Relaxed surfaces of WTi3Al2Si6 (Cm)

Miller indices refer to the conventional cell with roughly a = 7.1 Å, b = 7.1 Å, c = 7.0 Å, beta = 104.7°. A slab's termination, or an adsorbate's site, needn't be the most stable one. Unless it was free, the lattice is the bulk crystal's, which may come from another functional.

A (001) slab (4 Al, 12 Si, 6 Ti and 2 W atoms), relaxed in RPBE with the first 8 atoms held:
24
Lattice="5.1221 0 0 -0.036 5.122 0 0 0 26.6103" pbc="T T F"
W 0.004 0.004 11.904
Ti 2.541 2.559 11.952
Si 5.101 2.565 12.473
Si 2.529 5.118 12.473
Si 1.279 1.288 14.137
Si 3.806 3.833 14.17
Ti 3.837 1.273 14.583
Ti 1.246 3.846 14.583
Si 2.546 2.564 7.434
Si 0.003 0.003 7.555
Ti 2.563 0.003 7.802
Ti -0.015 2.563 7.802
Si 1.264 1.273 9.851
Al 3.82 1.297 9.867
Al 1.27 3.829 9.867
Si 3.825 3.852 9.852
Al 2.544 0.016 16.666
Al -0.002 2.544 16.666
Si 2.546 2.564 16.685
Si 5.081 5.117 16.684
W 3.814 3.841 18.636
Ti 1.275 1.284 18.736
Si 3.834 1.282 19.19
Si 1.255 3.843 19.19

A (001) slab with CO added as an adsorbate (4 Al, 1 C, 1 O, 12 Si, 6 Ti and 2 W atoms), relaxed in RPBE with the first 16 atoms held:
26
Lattice="5.1221 0 0 -0.036 5.122 0 0 0 26.6103" pbc="T T F"
Si 2.546 2.564 6.184
Si 0.003 0.003 6.305
Ti 2.563 0.003 6.552
Ti -0.015 2.563 6.552
Si 1.264 1.273 8.601
Al 3.82 1.297 8.617
Al 1.27 3.829 8.617
Si 3.825 3.852 8.602
W 0.004 0.004 10.654
Ti 2.541 2.559 10.702
Si 5.101 2.565 11.223
Si 2.529 5.118 11.223
Si 1.279 1.288 12.887
Si 3.806 3.833 12.92
Ti 3.837 1.273 13.333
Ti 1.246 3.846 13.333
Al 2.522 0.039 15.412
Al 0.023 2.521 15.412
Si 2.577 2.594 15.402
Si 5.051 5.086 15.396
W 3.817 3.843 17.338
Ti 1.276 1.282 17.589
Si 3.839 1.283 17.94
Si 1.258 3.844 17.94
C 1.275 1.283 19.672
O 1.274 1.284 20.833

A (001) slab with CO added as an adsorbate (4 Al, 1 C, 1 O, 12 Si, 6 Ti and 2 W atoms), relaxed in RPBE with the first 16 atoms held:
26
Lattice="5.1221 0 0 -0.036 5.122 0 0 0 26.6103" pbc="T T F"
Si 3.834 1.282 6.17
Si 1.255 3.843 6.17
Ti 1.275 1.284 6.624
W 3.814 3.841 6.724
Al 2.544 0.016 8.695
Al -0.002 2.544 8.695
Si 2.546 2.564 8.675
Si 5.081 5.117 8.676
Ti 3.837 1.273 10.777
Ti 1.246 3.846 10.777
Si 1.279 1.288 11.223
Si 3.806 3.833 11.19
Si 5.101 2.565 12.887
Si 2.529 5.118 12.887
Ti 2.541 2.559 13.409
W 0.004 0.004 13.456
Si 1.244 1.293 15.512
Al 3.804 1.279 15.492
Al 1.284 3.845 15.492
Si 3.844 3.83 15.511
Ti -0.016 2.561 17.518
Ti 2.562 0 17.632
Si 0.002 0 17.796
Si 2.545 2.561 17.869
C 2.545 0.004 19.742
O 2.531 0.007 20.899

A (001) slab with CO added as an adsorbate (4 Al, 1 C, 1 O, 12 Si, 6 Ti and 2 W atoms), relaxed in RPBE with the first 16 atoms held:
26
Lattice="5.1221 0 0 -0.036 5.122 0 0 0 26.6103" pbc="T T F"
Si 2.546 2.564 6.184
Si 0.003 0.003 6.305
Ti 2.563 0.003 6.552
Ti -0.015 2.563 6.552
Si 1.264 1.273 8.601
Al 3.82 1.297 8.617
Al 1.27 3.829 8.617
Si 3.825 3.852 8.602
W 0.004 0.004 10.654
Ti 2.541 2.559 10.702
Si 5.101 2.565 11.223
Si 2.529 5.118 11.223
Si 1.279 1.288 12.887
Si 3.806 3.833 12.92
Ti 3.837 1.273 13.333
Ti 1.246 3.846 13.333
Si 0.056 0.055 15.374
Si 2.487 2.504 15.386
Al 5.062 2.602 15.415
Al 2.568 5.078 15.414
Ti 1.267 1.273 17.413
W 3.805 3.83 17.636
Si 3.83 1.269 17.766
Si 1.245 3.836 17.767
C 3.813 3.836 19.643
O 3.82 3.837 20.808
